Relaxed structures from a DFT study of interstitial H in HfZrO4 (P-1)

They can include metastable forms and reference structures, such as a clean host or a free molecule. Learned potentials proposed many of the starting structures, and made any amorphous part.

A periodic cell (HHf12O48Zr12, charge +1), relaxed in r2SCAN:
73
Lattice="-6.0065 5.1987 -5.2178 -6.0416 -5.2094 -5.2139 -3.3502 0.0228 10.493" pbc="T T T"
O -8.508 -0.859 -7.01
Zr -10.237 0.226 -6.736
Hf -7.344 -2.378 -6.308
Hf -7.316 2.815 -6.318
O -9.056 1.756 -6.027
O -10.9 -1.254 -5.319
O -6.259 -3.919 -5.128
O -11.391 1.308 -5.095
O -6.238 1.283 -5.112
O -8.072 -1.73 -4.399
O -8.07 3.468 -4.417
Hf -9.791 -2.782 -4.126
Hf -9.782 2.403 -4.129
Zr -12.028 -0.222 -3.686
Zr -6.888 -0.195 -3.694
O -8.635 0.874 -3.416
O -5.317 -1.357 -2.732
O -10.449 -1.34 -2.701
O -5.291 3.856 -2.731
O -5.828 -3.839 -2.508
O -10.949 1.387 -2.487
O -5.807 1.367 -2.491
O -2.5 -0.876 -1.797
O -12.76 -0.846 -1.771
O -7.585 4.359 -1.778
O -7.602 -0.845 -1.715
Zr -14.486 0.248 -1.483
Zr -9.35 0.247 -1.495
Zr -4.216 0.24 -1.515
Hf -6.435 -2.399 -1.139
Hf -6.43 2.832 -1.081
O -8.196 -3.42 -0.777
O -8.167 1.781 -0.803
O -3.024 1.764 -0.812
O -10.004 -1.271 -0.079
O -4.932 -1.247 -0.094
O -10.478 1.292 0.137
O -5.333 1.324 0.124
O -12.326 -1.727 0.84
O -7.179 3.473 0.832
O -7.133 -1.885 0.96
Hf -9.083 -2.833 1.115
Hf -8.905 2.406 1.108
H -6.764 -2.703 1.392
Zr -0.872 -0.21 1.502
Zr -11.15 -0.187 1.557
Zr -5.933 -0.108 1.574
O -7.746 -4.253 1.81
O -7.743 0.832 1.763
O -12.879 0.895 1.833
O -2.608 0.89 1.793
O -9.569 -1.353 2.529
O -4.403 -1.331 2.51
O -9.541 3.868 2.528
O -10.089 -3.837 2.747
O -4.913 1.38 2.734
O -10.028 1.374 2.755
O -6.701 -0.833 3.462
Zr -8.451 0.234 3.734
Zr -3.3 0.238 3.72
Hf -5.546 -2.361 4.168
Hf -5.566 2.852 4.15
O -7.283 -3.432 4.438
O -7.282 1.781 4.42
O -3.981 -1.259 5.138
O -9.116 -1.245 5.142
O -9.1 3.957 5.145
O -4.503 1.28 5.344
O -6.313 -1.733 6.06
Hf -8.037 -2.789 6.332
Hf -8.017 2.422 6.345
Zr -5.144 -0.225 6.776
O -6.862 0.895 7.048

A periodic cell (HHf12O48Zr12, charge -1), relaxed in r2SCAN:
73
Lattice="-6.0065 5.1987 -5.2178 -6.0416 -5.2094 -5.2139 -3.3502 0.0228 10.493" pbc="T T T"
O -8.547 -0.918 -7.036
Zr -10.261 0.201 -6.742
Hf -7.39 -2.43 -6.33
Hf -7.348 2.798 -6.345
O -9.112 1.747 -6.05
O -10.91 -1.293 -5.325
O -6.485 1.35 -5.166
O -6.255 -3.975 -5.096
O -11.389 1.266 -5.085
O -8.112 -1.727 -4.412
O -8.135 3.502 -4.442
Hf -9.8 -2.828 -4.088
Hf -9.805 2.377 -4.128
Zr -12.038 -0.227 -3.684
Zr -6.826 -0.216 -3.748
Zr -6.878 4.933 -3.709
O -8.612 0.891 -3.416
O -10.446 -1.355 -2.699
O -5.289 -1.383 -2.729
O -5.321 3.789 -2.741
O -5.833 -3.866 -2.486
O -5.787 1.309 -2.496
O -10.933 1.357 -2.47
O -12.738 -0.851 -1.766
O -7.604 -0.884 -1.803
O -2.522 -0.892 -1.819
O -7.616 4.296 -1.775
Zr -14.479 0.212 -1.453
Zr -9.329 0.222 -1.518
Zr -4.212 0.222 -1.496
Hf -6.454 -2.388 -1.079
Hf -6.426 2.801 -1.076
O -8.172 -3.467 -0.772
O -8.141 1.719 -0.767
O -3.013 1.681 -0.706
O -10.001 -1.274 -0.093
O -4.904 -1.275 -0.099
O -10.478 1.279 0.14
O -5.355 1.281 0.143
O -12.352 -1.728 0.812
O -7.211 -1.736 0.83
O -7.187 3.46 0.825
Hf -8.924 -2.812 1.128
Hf -8.906 2.367 1.131
Zr -11.147 -0.235 1.545
Zr -6.032 -0.213 1.558
O -7.751 -4.326 1.82
O -12.882 0.874 1.834
O -2.59 0.884 1.845
O -7.742 0.876 1.853
O -9.578 -1.357 2.524
O -4.438 -1.356 2.519
O -9.541 3.853 2.526
O -10.061 1.353 2.747
O -10.02 -3.855 2.789
O -4.914 1.358 2.762
O -6.74 -0.865 3.491
Zr -3.324 0.224 3.733
Zr -8.478 0.217 3.848
Hf -5.556 -2.38 4.172
Hf -5.542 2.842 4.16
O -7.31 1.839 4.372
O -7.275 -3.462 4.463
O -9.203 -1.383 5.103
O -3.99 -1.278 5.134
O -9.124 3.92 5.135
O -4.455 1.291 5.37
H -8.108 0.294 5.904
O -6.328 -1.706 6.068
Hf -8.015 2.265 6.292
Hf -8.043 -2.819 6.351
Zr -5.116 -0.2 6.795
O -6.638 1.089 7.241

A periodic cell (HHf12O48Zr12, atomic moments summing to 0.8 μB), relaxed in r2SCAN:
73
Lattice="-6.0065 5.1987 -5.2178 -6.0416 -5.2094 -5.2139 -3.3502 0.0228 10.493" pbc="T T T"
O -8.492 -0.848 -6.999
Zr -10.268 0.188 -6.671
Hf -7.371 -2.394 -6.296
Hf -7.341 2.82 -6.308
O -9.09 1.76 -6.082
O -10.921 -1.274 -5.299
O -6.297 -3.922 -5.094
O -11.391 1.274 -5.08
O -6.272 1.285 -5.102
O -8.116 -1.742 -4.387
O -8.094 3.453 -4.402
Hf -9.839 -2.812 -4.098
Hf -9.83 2.405 -4.123
Zr -12.06 -0.215 -3.657
Zr -6.942 -0.197 -3.684
O -8.676 0.881 -3.422
O -10.474 -1.347 -2.689
O -5.344 -1.327 -2.707
O -5.289 3.868 -2.715
O -5.786 -3.824 -2.483
O -10.978 1.373 -2.469
O -5.828 1.377 -2.478
O -7.642 -0.856 -1.763
O -2.497 -0.84 -1.767
O -7.609 4.344 -1.765
O -12.768 -0.835 -1.732
Zr -14.521 0.242 -1.473
Zr -9.384 0.236 -1.481
Zr -4.241 0.232 -1.496
Hf -6.479 -2.373 -1.058
Hf -6.463 2.816 -1.056
O -8.188 -3.463 -0.782
O -8.177 1.765 -0.786
O -3.064 1.772 -0.806
O -9.991 -1.285 -0.08
O -4.901 -1.27 -0.094
O -10.494 1.281 0.134
O -5.367 1.287 0.145
O -7.209 -1.748 0.848
O -12.377 -1.69 0.863
O -7.194 3.455 0.853
Hf -8.942 -2.819 1.126
Hf -8.934 2.406 1.119
H -13.303 -0.091 1.222
Zr -0.911 -0.218 1.532
Zr -10.975 -0.259 1.602
Zr -6.036 -0.211 1.566
O -12.976 0.716 1.685
O -7.796 -4.344 1.821
O -7.786 0.864 1.817
O -2.631 0.881 1.809
O -4.422 -1.35 2.521
O -9.562 3.87 2.542
O -9.449 -1.398 2.611
O -10.104 -3.845 2.776
O -10.101 1.407 2.754
O -4.929 1.381 2.761
O -6.699 -0.816 3.514
Zr -3.36 0.233 3.737
Zr -8.494 0.253 3.74
Hf -5.59 -2.385 4.181
Hf -5.573 2.843 4.188
O -7.345 -3.405 4.442
O -7.282 1.784 4.463
O -9.141 -1.259 5.203
O -4.019 -1.262 5.151
O -9.12 3.963 5.17
O -4.482 1.294 5.372
O -6.317 -1.801 6.141
Hf -8.115 -2.713 6.335
Hf -8.028 2.399 6.351
Zr -5.146 -0.202 6.785
O -6.885 0.871 7.055

A periodic cell (HHf12O48Zr12, charge +1), relaxed in r2SCAN:
73
Lattice="-6.0065 5.1987 -5.2178 -6.0416 -5.2094 -5.2139 -3.3502 0.0228 10.493" pbc="T T T"
O -8.509 -0.854 -7.018
Zr -10.279 0.19 -6.658
Hf -7.388 -2.397 -6.297
Hf -7.35 2.818 -6.304
O -9.086 1.75 -6.074
O -10.923 -1.277 -5.295
O -6.298 -3.917 -5.094
O -11.388 1.275 -5.069
O -6.255 1.287 -5.105
O -8.117 -1.735 -4.399
O -8.096 3.457 -4.412
Hf -9.84 -2.815 -4.095
Hf -9.833 2.41 -4.117
Zr -6.943 -0.197 -3.688
Zr -12.052 -0.22 -3.648
O -8.667 0.889 -3.418
O -10.465 -1.35 -2.676
O -5.348 -1.322 -2.718
O -5.29 3.875 -2.714
O -5.781 -3.824 -2.482
O -10.963 1.369 -2.454
O -5.827 1.38 -2.485
O -7.645 -0.863 -1.768
O -2.503 -0.853 -1.777
O -7.617 4.336 -1.773
O -12.778 -0.86 -1.737
Zr -14.522 0.24 -1.473
Zr -9.37 0.237 -1.491
Zr -4.243 0.231 -1.502
Hf -6.471 -2.376 -1.067
Hf -6.462 2.818 -1.06
O -8.181 -3.467 -0.776
O -8.179 1.756 -0.776
O -3.061 1.762 -0.796
O -10.005 -1.283 -0.057
O -4.898 -1.271 -0.1
O -5.37 1.286 0.142
O -10.489 1.27 0.159
O -7.208 -1.74 0.842
O -7.2 3.468 0.84
O -12.367 -1.665 0.863
Hf -8.917 -2.834 1.119
Hf -8.921 2.414 1.122
H -13.328 -0.082 1.249
Zr -0.916 -0.214 1.531
Zr -10.995 -0.246 1.572
Zr -6.028 -0.209 1.551
O -12.972 0.731 1.698
O -7.777 -4.336 1.832
O -7.769 0.884 1.839
O -2.628 0.887 1.815
O -4.442 -1.344 2.521
O -9.562 3.854 2.549
O -9.526 -1.367 2.559
O -10.095 -3.835 2.771
O -10.079 1.358 2.768
O -4.935 1.374 2.762
O -6.732 -0.844 3.499
Zr -3.358 0.231 3.736
Zr -8.453 0.258 3.765
Hf -5.592 -2.389 4.179
Hf -5.56 2.841 4.178
O -7.336 -3.424 4.452
O -7.277 1.773 4.475
O -4.024 -1.269 5.149
O -9.145 -1.253 5.171
O -9.114 3.963 5.174
O -4.473 1.294 5.374
O -6.325 -1.787 6.126
Hf -8.123 -2.705 6.33
Hf -8.039 2.407 6.369
Zr -5.142 -0.205 6.789
O -6.87 0.895 7.058

A periodic cell (HHf12O48Zr12, charge +1), relaxed in r2SCAN:
73
Lattice="-6.0065 5.1987 -5.2178 -6.0416 -5.2094 -5.2139 -3.3502 0.0228 10.493" pbc="T T T"
O -8.555 -0.904 -7.062
Zr -10.277 0.197 -6.676
Hf -7.407 -2.411 -6.322
Hf -7.344 2.813 -6.282
O -9.061 1.708 -6.009
O -10.929 -1.285 -5.309
O -6.318 -3.934 -5.114
O -11.398 1.265 -5.092
O -6.255 1.28 -5.104
O -8.132 -1.735 -4.423
O -8.111 3.459 -4.404
Hf -9.845 -2.83 -4.109
Hf -9.84 2.393 -4.122
Zr -12.06 -0.234 -3.668
Zr -6.961 -0.198 -3.699
O -8.673 0.885 -3.4
O -10.474 -1.363 -2.696
O -5.373 -1.337 -2.74
O -5.293 3.875 -2.726
O -5.78 -3.851 -2.519
O -10.976 1.358 -2.464
O -5.832 1.372 -2.49
O -12.781 -0.881 -1.758
O -7.658 -0.879 -1.781
O -2.527 -0.9 -1.801
O -7.626 4.322 -1.781
Zr -14.515 0.215 -1.475
Zr -9.381 0.225 -1.49
Zr -4.252 0.215 -1.516
Hf -6.485 -2.388 -1.076
Hf -6.467 2.811 -1.067
O -8.183 -3.488 -0.783
O -8.188 1.742 -0.78
O -3.064 1.731 -0.802
O -10.015 -1.307 -0.085
O -4.911 -1.287 -0.116
O -5.377 1.274 0.131
O -10.511 1.252 0.155
O -12.37 -1.69 0.839
O -7.22 -1.749 0.823
O -7.211 3.459 0.831
Hf -8.925 -2.848 1.107
Hf -8.933 2.396 1.113
Zr -11.06 -0.309 1.538
Zr -6.04 -0.221 1.535
Zr -0.912 -0.229 1.526
O -7.779 -4.339 1.833
O -7.778 0.873 1.831
O -2.625 0.886 1.818
O -12.753 1.054 1.871
H -12.141 1.825 1.926
O -9.557 -1.373 2.532
O -4.458 -1.352 2.511
O -9.567 3.851 2.538
O -4.944 1.355 2.748
O -10.098 -3.851 2.763
O -10.094 1.364 2.766
O -6.76 -0.87 3.475
Zr -3.363 0.214 3.725
Zr -8.473 0.252 3.747
Hf -5.604 -2.394 4.166
Hf -5.567 2.818 4.154
O -7.34 -3.453 4.466
O -7.288 1.756 4.461
O -9.171 -1.259 5.143
O -4.039 -1.289 5.139
O -9.132 3.945 5.165
O -4.477 1.278 5.36
O -6.348 -1.777 6.106
Hf -8.188 -2.72 6.294
Hf -8.038 2.41 6.361
Zr -5.148 -0.212 6.779
O -6.87 0.896 7.059

A periodic cell (HHf12O48Zr12, charge -1), relaxed in r2SCAN:
73
Lattice="-6.0065 5.1987 -5.2178 -6.0416 -5.2094 -5.2139 -3.3502 0.0228 10.493" pbc="T T T"
O -8.533 -0.859 -7.018
Zr -10.305 0.249 -6.693
Hf -7.346 -2.354 -6.301
Hf -7.347 2.856 -6.344
O -9.033 1.755 -6.03
H -12.457 -0.284 -5.731
O -10.686 -1.316 -5.275
O -6.245 -3.893 -5.114
O -6.244 1.32 -5.106
O -11.287 1.423 -5.052
O -8.1 3.553 -4.52
O -8.045 -1.718 -4.383
Hf -9.805 -2.771 -4.096
Hf -9.766 2.455 -4.11
Zr -12.034 -0.173 -3.794
Zr -6.895 -0.172 -3.69
O -8.61 0.942 -3.398
O -10.439 -1.312 -2.69
O -5.317 -1.309 -2.731
O -5.33 3.931 -2.716
O -5.849 -3.796 -2.483
O -10.924 1.406 -2.465
O -5.791 1.447 -2.475
O -7.835 4.152 -1.99
O -12.755 -0.817 -1.783
O -7.617 -0.823 -1.771
O -2.514 -0.847 -1.849
Zr -14.469 0.261 -1.494
Zr -9.359 0.277 -1.487
Zr -4.236 0.3 -1.51
Hf -11.6 -2.318 -1.07
Hf -6.452 -2.337 -1.07
Hf -6.465 2.998 -1.006
O -8.175 -3.439 -0.8
O -2.98 1.738 -0.784
O -8.157 1.773 -0.751
O -10.023 -1.234 -0.077
O -4.893 -1.201 -0.121
O -10.506 1.319 0.149
O -5.335 1.333 0.139
O -12.359 -1.676 0.835
O -7.214 -1.704 0.822
O -7.139 3.374 0.938
Hf -8.94 -2.774 1.103
Hf -8.919 2.406 1.118
Zr -6.025 -0.165 1.512
Zr -0.898 -0.19 1.491
Zr -11.169 -0.175 1.571
O -7.77 -4.298 1.783
O -7.78 0.871 1.822
O -2.588 0.928 1.817
O -12.893 0.93 1.857
O -9.57 -1.315 2.532
O -4.478 -1.296 2.486
O -9.548 3.895 2.514
O -10.061 -3.8 2.762
O -10.056 1.399 2.761
O -4.92 1.401 2.75
O -6.738 -0.819 3.463
Zr -8.463 0.271 3.748
Zr -3.339 0.257 3.698
Hf -5.57 -2.338 4.15
O -7.29 -3.407 4.44
O -7.28 1.804 4.442
O -9.114 -1.217 5.149
O -3.995 -1.235 5.126
O -9.104 3.979 5.135
O -4.469 1.336 5.356
O -6.321 -1.688 6.054
Hf -8.041 -2.762 6.356
Hf -8.038 2.458 6.353
Zr -5.131 -0.165 6.758
O -6.853 0.954 7.045

A periodic cell (HHf12O48Zr12, charge -1), relaxed in r2SCAN:
73
Lattice="-6.0065 5.1987 -5.2178 -6.0416 -5.2094 -5.2139 -3.3502 0.0228 10.493" pbc="T T T"
O -8.55 -0.878 -7.002
Zr -10.284 0.22 -6.724
Hf -7.387 -2.409 -6.313
O -9.084 1.75 -6.041
O -10.944 -1.277 -5.301
O -6.294 -3.936 -5.091
O -11.392 1.275 -5.079
O -6.255 1.261 -5.089
O -8.128 -1.753 -4.384
O -8.098 3.432 -4.404
Hf -9.844 -2.818 -4.098
Hf -9.813 2.388 -4.121
Zr -12.061 -0.229 -3.653
Zr -6.935 -0.227 -3.697
O -8.666 0.864 -3.408
O -10.461 -1.365 -2.688
O -5.346 -1.358 -2.712
O -5.328 3.844 -2.705
O -5.861 -3.858 -2.477
O -10.952 1.359 -2.453
O -5.859 1.363 -2.468
O -7.656 -0.878 -1.773
O -7.652 4.31 -1.777
O -12.729 -0.865 -1.718
O -2.453 -0.728 -1.639
Zr -9.384 0.222 -1.471
Zr -4.258 0.247 -1.49
Zr -14.505 0.213 -1.434
Hf -6.492 -2.393 -1.067
Hf -6.484 2.82 -1.043
O -8.202 -3.488 -0.777
O -8.202 1.736 -0.751
O -3.091 1.79 -0.789
O -10.041 -1.288 -0.069
O -4.912 -1.282 -0.1
O -5.382 1.286 0.139
O -10.53 1.271 0.176
O -7.253 -1.733 0.799
O -7.226 3.478 0.84
O -12.36 -1.743 0.879
Hf -8.967 -2.85 1.138
Hf -8.975 2.396 1.171
Zr -6.053 -0.231 1.52
Zr -0.919 -0.249 1.514
Zr -11.166 -0.223 1.577
O -7.738 0.9 1.838
O -2.647 0.865 1.813
O -7.738 -4.286 1.864
O -12.89 0.917 1.855
H -11.186 2.944 2.154
O -9.595 -1.38 2.535
O -4.443 -1.351 2.519
O -9.334 3.914 2.598
O -10.078 -3.853 2.793
O -9.976 1.264 2.822
O -4.944 1.353 2.769
O -6.782 -0.934 3.359
Zr -3.375 0.213 3.748
Zr -8.448 0.201 3.78
Hf -10.71 2.821 4.094
Hf -5.608 -2.375 4.167
Hf -5.562 2.807 4.195
O -7.289 -3.476 4.487
O -7.27 1.723 4.49
O -9.205 -1.28 5.146
O -4.046 -1.318 5.168
O -9.128 3.926 5.183
O -4.469 1.241 5.393
O -6.566 -1.518 5.877
Hf -8.076 -2.792 6.34
Hf -8.05 2.388 6.374
Zr -5.177 -0.355 6.871
O -6.88 0.894 7.117

A periodic cell (HHf24O96Zr24, charge +1), relaxed in r2SCAN:
145
Lattice="4.2063 -10.4216 -5.2528 -4.2767 -10.3946 5.2606 -6.9153 -0.0147 -10.4522" pbc="T T T"
Zr -3.606 -10.667 -14.187
O -2.509 -9.08 -12.978
O -4.319 -11.301 -12.259
O -4.287 -6.096 -12.192
Zr -0.916 -10.218 -11.998
Hf -3.156 -12.822 -11.557
Hf -3.127 -7.648 -11.612
O -4.879 -13.889 -11.265
O -4.882 -8.667 -11.247
O -6.736 -16.906 -10.559
O -6.724 -11.707 -10.565
O -1.589 -11.701 -10.585
O -6.692 -6.518 -10.553
O -6.685 -1.305 -10.568
O -2.074 -9.134 -10.353
O -3.926 -17.369 -9.654
O -3.911 -12.161 -9.655
O -3.823 -7.12 -9.503
Hf -5.643 -18.445 -9.374
Hf -5.631 -13.237 -9.363
Hf -5.772 -8.08 -9.359
Hf -0.467 -8.033 -9.389
Hf -5.591 -2.835 -9.376
H -3.452 -7.91 -9.048
Zr -7.86 -15.841 -8.911
Zr -2.734 -15.846 -8.942
Zr -7.876 -10.677 -8.919
Zr -2.711 -10.666 -8.947
Zr -7.841 -5.429 -8.921
Zr -2.623 -5.353 -8.905
O -4.467 -14.753 -8.655
O -4.43 -9.493 -8.66
O 0.68 -9.547 -8.682
O -4.429 -4.41 -8.71
O -1.13 -11.775 -7.973
O -6.253 -6.593 -7.951
O -1.099 -6.567 -7.967
O -6.225 -1.373 -7.956
O -6.282 -16.993 -7.945
O -6.261 -11.772 -7.947
O -6.765 -14.266 -7.704
O -1.635 -14.265 -7.738
O -6.775 -9.077 -7.731
O -1.635 -9.046 -7.743
O -6.712 -3.864 -7.721
O -3.459 -16.498 -7.02
O -8.574 -11.297 -6.996
O -3.438 -11.291 -7.033
O 1.696 -11.291 -7.042
O -8.549 -6.078 -7.001
O -3.389 -6.071 -7.016
Zr -0.032 -10.191 -6.759
Zr -5.18 -15.395 -6.732
Zr -5.159 -10.188 -6.738
Zr -5.141 -5.002 -6.741
Hf -2.284 -18.01 -6.319
Hf -7.397 -12.8 -6.291
Hf -2.258 -12.805 -6.322
Hf -7.39 -7.595 -6.293
Hf -2.236 -7.596 -6.294
O -3.957 -3.47 -6.052
O -4.021 -19.074 -6.028
O -9.123 -13.869 -6.014
O -3.981 -13.874 -6.032
O -9.105 -8.672 -6.015
O -3.966 -8.667 -6.031
O 1.162 -8.673 -6.046
O -0.693 -11.689 -5.352
O -5.91 -16.882 -5.313
O -0.717 -16.899 -5.347
O -5.822 -11.679 -5.33
O -5.81 -6.484 -5.335
O -0.668 -6.488 -5.338
O -6.292 -14.315 -5.085
O -1.179 -14.338 -5.119
O -6.292 -9.131 -5.109
O -1.153 -9.13 -5.118
O -6.271 -3.931 -5.104
O -1.141 -3.933 -5.123
O -3.041 -17.351 -4.418
O -8.14 -12.168 -4.382
O 2.116 -12.164 -4.438
O -3.008 -12.144 -4.425
O -2.997 -6.951 -4.408
O 2.147 -6.957 -4.417
O -2.985 -1.744 -4.423
Hf 0.391 -13.228 -4.151
Hf -4.714 -13.206 -4.132
Hf -4.722 -8.021 -4.129
Hf 0.421 -8.023 -4.14
Hf -4.702 -2.821 -4.138
Zr -1.837 -15.836 -3.707
Zr -6.952 -10.63 -3.69
Zr -1.818 -10.626 -3.708
Zr -1.805 -5.425 -3.708
O -3.573 -14.738 -3.419
O 1.559 -14.743 -3.441
O -8.687 -9.54 -3.406
O -3.555 -9.536 -3.425
O 1.586 -9.543 -3.441
O -3.539 -4.332 -3.431
O -0.254 -16.973 -2.73
O -5.37 -11.766 -2.709
O -0.236 -11.765 -2.734
O -5.359 -6.559 -2.715
O -0.22 -6.561 -2.725
O -0.766 -19.463 -2.495
O -5.874 -14.257 -2.479
O -0.745 -14.259 -2.497
O -0.721 -9.053 -2.502
O -5.862 -9.05 -2.482
O -0.708 -3.854 -2.499
O -2.551 -16.486 -1.778
O -7.67 -11.272 -1.763
O -2.542 -11.283 -1.786
O -2.528 -6.072 -1.789
Zr -4.269 -15.393 -1.487
Zr 0.837 -15.393 -1.517
Zr -4.276 -10.186 -1.503
Zr 0.866 -10.195 -1.529
Zr -4.262 -4.979 -1.506
Zr 0.876 -4.986 -1.517
Hf -1.388 -18.005 -1.074
Hf -6.509 -12.785 -1.052
Hf -1.374 -12.8 -1.085
Hf -1.377 -7.59 -1.098
Hf -1.348 -2.391 -1.089
O -3.094 -13.873 -0.786
O -3.09 -8.658 -0.802
O -3.066 -3.462 -0.798
O -4.938 -11.684 -0.088
O -0.302 -19.544 0.12
O -0.286 -14.338 0.127
O -0.313 -9.155 0.11
O -5.406 -9.121 0.137
O -0.25 -3.934 0.111
O -2.131 -12.168 0.823
O -2.099 -6.949 0.819
Hf -3.855 -13.225 1.115
Hf -3.832 -8.014 1.108
Zr -6.064 -10.619 1.549
O -2.679 -14.744 1.826
O -2.674 -9.539 1.809
O -4.485 -11.758 2.525
Zr -3.391 -10.179 3.734

A periodic cell (HHf24O96Zr24, charge -1), relaxed in r2SCAN:
145
Lattice="4.2063 -10.4216 -5.2528 -4.2767 -10.3946 5.2606 -6.9153 -0.0147 -10.4522" pbc="T T T"
Zr -3.62 -10.66 -14.191
O -2.519 -9.073 -12.98
O -4.316 -11.267 -12.264
O -4.296 -6.099 -12.29
Zr -0.937 -10.207 -11.998
Hf -3.167 -12.795 -11.565
Hf -3.15 -7.608 -11.567
O -4.932 -13.786 -11.355
O -4.875 -8.677 -11.271
O -6.821 -17.013 -10.599
O -6.747 -11.695 -10.58
O -1.588 -11.706 -10.59
O -6.71 -6.498 -10.568
O -6.69 -1.312 -10.576
O -2.064 -9.153 -10.358
H -5.694 -15.336 -9.836
O -3.933 -12.158 -9.69
O -3.907 -6.957 -9.663
O -3.945 -17.346 -9.641
Hf -5.663 -18.449 -9.367
Hf -5.627 -13.375 -9.426
Hf -5.629 -8.033 -9.369
Hf -0.494 -8.044 -9.385
Hf -5.603 -2.836 -9.376
Zr -7.801 -15.832 -8.971
Zr -2.745 -10.668 -8.959
Zr -2.731 -15.844 -8.913
Zr -7.842 -10.671 -8.933
Zr -7.857 -5.429 -8.911
Zr -2.708 -5.449 -8.949
O 0.675 -9.555 -8.677
O -4.46 -9.549 -8.664
O -4.435 -4.345 -8.661
O -4.248 -14.556 -8.461
O -6.282 -11.823 -7.961
O -1.152 -11.784 -7.978
O -1.131 -6.582 -7.969
O -6.232 -1.368 -7.962
O -6.254 -16.989 -7.948
O -6.263 -6.575 -7.948
O -6.747 -14.309 -7.727
O -1.592 -14.274 -7.71
O -6.76 -9.067 -7.712
O -1.634 -9.073 -7.737
O -6.738 -3.856 -7.715
O -3.463 -16.526 -7.014
O -8.58 -11.309 -7.008
O -3.459 -11.321 -7.034
O 1.678 -11.314 -7.044
O -8.559 -6.076 -6.971
O -3.435 -6.098 -7.029
Zr -5.185 -10.213 -6.752
Zr -0.059 -10.214 -6.761
Zr -5.163 -15.388 -6.718
Zr -5.166 -4.993 -6.738
Hf -2.292 -18.019 -6.303
Hf -7.396 -12.815 -6.316
Hf -2.283 -12.821 -6.314
Hf -7.393 -7.597 -6.293
Hf -2.267 -7.613 -6.321
O -4.012 -19.098 -6.017
O -9.115 -13.89 -6.012
O -9.103 -8.684 -6.002
O -3.988 -8.69 -6.036
O 1.129 -8.702 -6.047
O -3.963 -3.481 -6.03
O -3.965 -13.916 -5.937
O -0.717 -11.71 -5.358
O -0.699 -6.499 -5.351
O -5.856 -16.901 -5.321
O -0.723 -16.905 -5.34
O -5.837 -11.703 -5.332
O -5.819 -6.494 -5.33
O -6.314 -14.338 -5.096
O -1.18 -14.348 -5.109
O -6.306 -9.141 -5.098
O -1.183 -9.141 -5.12
O -6.285 -3.931 -5.098
O -1.166 -3.939 -5.113
O -3.048 -17.363 -4.407
O -8.157 -12.155 -4.409
O 2.108 -12.169 -4.433
O -3.032 -12.145 -4.411
O -3.019 -6.951 -4.425
O 2.11 -6.952 -4.44
O -3.002 -1.75 -4.42
Hf 0.389 -13.255 -4.128
Hf -4.744 -13.233 -4.103
Hf -4.737 -8.025 -4.134
Hf 0.409 -8.024 -4.149
Hf -4.712 -2.829 -4.127
Zr -1.84 -15.84 -3.691
Zr -6.969 -10.639 -3.691
Zr -1.84 -10.627 -3.714
Zr -1.81 -5.44 -3.709
O 1.563 -9.547 -3.452
O 1.55 -14.755 -3.414
O -3.582 -14.746 -3.401
O -8.694 -9.535 -3.403
O -3.574 -9.526 -3.428
O -3.533 -4.338 -3.424
O -0.277 -16.984 -2.727
O -5.389 -11.762 -2.707
O -0.255 -11.763 -2.747
O -5.356 -6.562 -2.708
O -0.227 -6.569 -2.733
O -0.775 -19.482 -2.497
O -5.897 -14.259 -2.473
O -0.76 -14.264 -2.51
O -0.736 -9.054 -2.495
O -5.877 -9.05 -2.477
O -0.714 -3.861 -2.498
O -2.587 -16.492 -1.781
O -7.694 -11.288 -1.77
O -2.574 -11.248 -1.805
O -2.529 -6.089 -1.789
Zr -4.307 -15.388 -1.492
Zr -4.29 -10.178 -1.5
Zr 0.849 -10.193 -1.518
Zr -4.252 -4.987 -1.489
Zr 0.888 -4.994 -1.545
Zr 0.822 -15.4 -1.412
Hf -1.438 -18.024 -1.096
Hf -6.521 -12.794 -1.056
Hf -1.407 -12.783 -1.113
Hf -1.361 -7.596 -1.077
Hf -1.345 -2.401 -1.083
O -3.168 -13.826 -0.825
O -3.092 -8.658 -0.789
O -3.057 -3.48 -0.779
O -4.969 -11.676 -0.09
O -0.314 -19.571 0.112
O -0.535 -14.243 0.063
O -5.411 -9.123 0.146
O -0.277 -9.128 0.121
O -0.252 -3.932 0.117
O -2.182 -12.1 0.794
O -2.116 -6.942 0.827
Hf -3.85 -13.227 1.104
Hf -3.834 -8.018 1.119
Zr -6.076 -10.63 1.552
O -2.674 -14.728 1.804
O -2.659 -9.521 1.824
O -4.496 -11.765 2.523
Zr -3.386 -10.184 3.728
